Relaxed structures: P42/mnm MnF2(100) on Pnma Ca2SiO4(100)

2 cells of MnF2(100) on 1 of Ca2SiO4(100), with [010] along [001]; the film is strained by +4.9% and +2.5% in the plane and −4.1% along its normal. The learned potential PET-MAD placed the film on the substrate, for up to three pairs of terminations. DFT then relaxed up to 6 Å on each side of the interface, with the rest of the substrate held and the rest of the film rigid, and the same atoms of each slab alone.

The interface (16 Ca, 32 F, 16 Mn, 32 O and 8 Si atoms), relaxed in r2SCAN+rVV10:
104
Lattice="5.0723 0 0 0 6.7451 0 0 0 53.76" pbc="T T F"
Ca 2.29 5.062 7.104
O 1.528 0.314 7.462
O 1.532 3.062 7.464
Si 2.108 1.687 8.161
O 3.705 1.685 8.362
O 3.593 5.06 8.797
Ca 5.015 0.055 9.233
Ca 5.016 3.319 9.23
O 1.408 1.686 9.676
O 1.275 5.059 10.191
Si 2.891 5.059 10.319
O 3.541 3.753 11.052
O 3.541 6.364 11.054
Ca 2.571 1.687 11.623
Ca 0.053 5.059 12.321
O 1.028 0.372 12.951
O 1.028 3 12.951
Si 0.366 1.686 13.69
O 3.812 1.686 13.732
O 4.046 5.059 14.334
Ca 2.536 0 14.771
Ca 2.536 3.373 14.771
O 1.026 1.686 15.209
O 1.26 5.059 15.81
Si 4.707 5.059 15.852
O 4.044 3.745 16.592
O 4.044 6.373 16.592
Ca 5.019 1.686 17.222
Ca 2.483 5.059 17.908
O 1.508 0.372 18.538
O 1.508 3 18.538
Si 2.17 1.686 19.277
O 3.796 1.686 19.319
O 3.563 5.059 19.921
Ca 0 0 20.358
Ca 0 3.373 20.358
O 1.51 1.686 20.796
O 1.276 5.059 21.397
Si 2.902 5.059 21.439
O 3.564 3.745 22.178
O 3.564 6.373 22.178
Ca 2.59 1.686 22.808
Ca 0.045 5.06 23.496
O 1.02 0.37 24.041
O 1.02 3.005 24.041
Si 0.361 1.687 24.752
O 3.813 1.687 24.861
O 3.996 5.06 25.554
Ca 2.541 3.378 25.905
Ca 2.541 6.743 25.906
O 1.043 1.688 26.247
O 1.268 5.06 26.713
Si 4.767 5.061 27.015
O 4.205 3.709 27.803
O 4.205 6.412 27.803
Ca 0.18 1.688 28.202
F 2.39 1.688 28.632
F 1.783 5.061 29.436
Mn 3.152 3.513 29.591
Mn 3.152 6.609 29.592
F 4.398 1.688 30.312
F 4.233 5.061 30.541
F 1.782 0.205 31.092
F 1.782 3.171 31.091
Mn 0.879 5.06 31.695
Mn 0.659 1.688 32.06
F 4.822 3.423 32.747
F 4.822 6.698 32.747
F 2.309 5.06 33.215
F 2.298 1.688 33.353
Mn 3.29 0.002 34.151
Mn 3.29 3.374 34.151
F 4.284 1.688 35.061
F 4.284 5.06 35.061
F 1.748 0.002 35.561
F 1.748 3.374 35.561
Mn 0.753 1.688 36.47
Mn 0.753 5.06 36.47
F 4.831 0.002 37.38
F 4.831 3.374 37.38
F 2.295 1.688 37.88
F 2.295 5.06 37.88
Mn 3.29 0.002 38.789
Mn 3.29 3.374 38.789
F 4.284 1.688 39.699
F 4.284 5.06 39.699
F 1.748 0.002 40.199
F 1.748 3.374 40.199
Mn 0.753 1.688 41.108
Mn 0.753 5.06 41.108
F 4.831 0.002 42.018
F 4.831 3.374 42.018
F 2.295 1.688 42.518
F 2.295 5.06 42.518
Mn 3.29 0.002 43.427
Mn 3.29 3.374 43.427
F 4.284 1.688 44.337
F 4.284 5.06 44.337
F 1.748 0.002 44.837
F 1.748 3.374 44.837
Mn 0.753 1.688 45.746
Mn 0.753 5.06 45.746
F 4.831 0.002 46.656
F 4.831 3.374 46.656

The strained slab of P42/mnm MnF2(100) alone (32 F and 16 Mn atoms), relaxed in r2SCAN+rVV10:
48
Lattice="5.0723 0 0 0 6.7451 0 0 0 32" pbc="T T F"
F 2.527 1.688 7.032
F 2.528 5.06 7.032
Mn 3.214 0.001 7.917
Mn 3.214 3.373 7.917
F 4.339 1.687 8.777
F 4.339 5.06 8.777
F 1.738 0.002 9.351
F 1.738 3.375 9.351
Mn 0.745 1.689 10.233
Mn 0.745 5.061 10.233
F 4.84 0.003 11.124
F 4.84 3.375 11.124
F 2.316 1.688 11.622
F 2.316 5.061 11.622
Mn 3.302 0.002 12.521
Mn 3.302 3.374 12.521
F 4.297 1.688 13.431
F 4.297 5.061 13.431
F 1.761 0.002 13.931
F 1.761 3.374 13.931
Mn 0.766 1.688 14.841
Mn 0.766 5.061 14.841
F 4.844 0.002 15.75
F 4.844 3.374 15.75
F 2.308 1.688 16.25
F 2.308 5.061 16.25
Mn 3.302 0.002 17.16
Mn 3.302 3.374 17.16
F 4.297 1.688 18.069
F 4.297 5.061 18.069
F 1.761 0.002 18.569
F 1.761 3.374 18.569
Mn 0.766 1.688 19.479
Mn 0.766 5.061 19.479
F 4.844 0.002 20.388
F 4.844 3.374 20.388
F 2.308 1.688 20.888
F 2.308 5.061 20.888
Mn 3.302 0.002 21.798
Mn 3.302 3.374 21.798
F 4.297 1.688 22.707
F 4.297 5.061 22.707
F 1.761 0.002 23.207
F 1.761 3.374 23.207
Mn 0.766 1.688 24.117
Mn 0.766 5.061 24.117
F 4.844 0.002 25.026
F 4.844 3.374 25.026
